Relaxed structures from a DFT study of gaseous Zr(NH2)3(NMe2); name: triamido(dimethylamido)zirconium

They can include metastable forms and fragments. An ion may have rearranged or come apart. Learned potentials proposed many of the starting structures.

The neutral form of Zr(NH2)3(NMe2) (2 C, 12 H, 4 N and 1 Zr atoms, singlet), relaxed in ωB97X-D3(BJ):
19
pbc="F F F"
Zr -0.625 -0.72 -0.182
N 0.263 -1.798 -1.696
H -0.205 -2.306 -2.435
H 1.257 -1.81 -1.886
N -0.994 -2.004 1.377
H -1.657 -1.832 2.122
H -0.626 -2.941 1.482
N -2.4 0.153 -0.765
H -2.561 1.122 -1.005
H -3.28 -0.341 -0.848
C 1.459 1.012 1.559
N 0.695 0.715 0.37
C 0.882 1.673 -0.705
H 1.268 0.25 2.329
H 1.193 2.001 1.982
H 2.548 1.024 1.353
H 1.937 1.725 -1.04
H 0.283 1.384 -1.592
H 0.564 2.694 -0.418

The cation of Zr(NH2)3(NMe2) (2 C, 12 H, 4 N and 1 Zr atoms, charge +1, doublet), relaxed in ωB97X-D3(BJ):
19
pbc="F F F"
Zr -0.346 -0.925 0.721
N -0.177 -0.053 2.521
H 0.63 -0.113 3.135
H -0.905 0.45 3.02
N -2.222 -1.195 0.058
H -3.06 -0.749 0.418
H -2.511 -1.871 -0.643
N 0.958 -2.396 0.319
H 0.824 -3.147 -0.351
H 1.815 -2.589 0.829
C 1.445 0.696 -1.565
N 0.345 0.751 -0.637
C -0.364 2.005 -0.595
H 2.163 1.507 -1.343
H 1.071 0.872 -2.591
H 1.95 -0.276 -1.515
H -0.735 2.263 -1.603
H -1.209 1.961 0.105
H 0.325 2.81 -0.28

The anion of Zr(NH2)3(NMe2) (2 C, 12 H, 4 N and 1 Zr atoms, charge -1, doublet), relaxed in ωB97X-D3(BJ):
19
pbc="F F F"
Zr -0.685 -0.559 -0.363
N 0.032 -1.101 -2.284
H -0.559 -1.447 -3.028
H 0.995 -1.303 -2.524
N -0.935 -1.803 1.334
H -1.789 -1.811 1.885
H -0.307 -2.501 1.71
N -2.803 -0.554 -0.582
H -3.421 0.182 -0.892
H -3.375 -1.337 -0.272
C 1.191 1.036 1.68
N 0.884 0.713 0.31
C 1.581 1.588 -0.601
H 0.66 0.354 2.362
H 0.901 2.08 1.95
H 2.282 0.95 1.896
H 2.689 1.5 -0.5
H 1.323 1.348 -1.645
H 1.334 2.663 -0.437
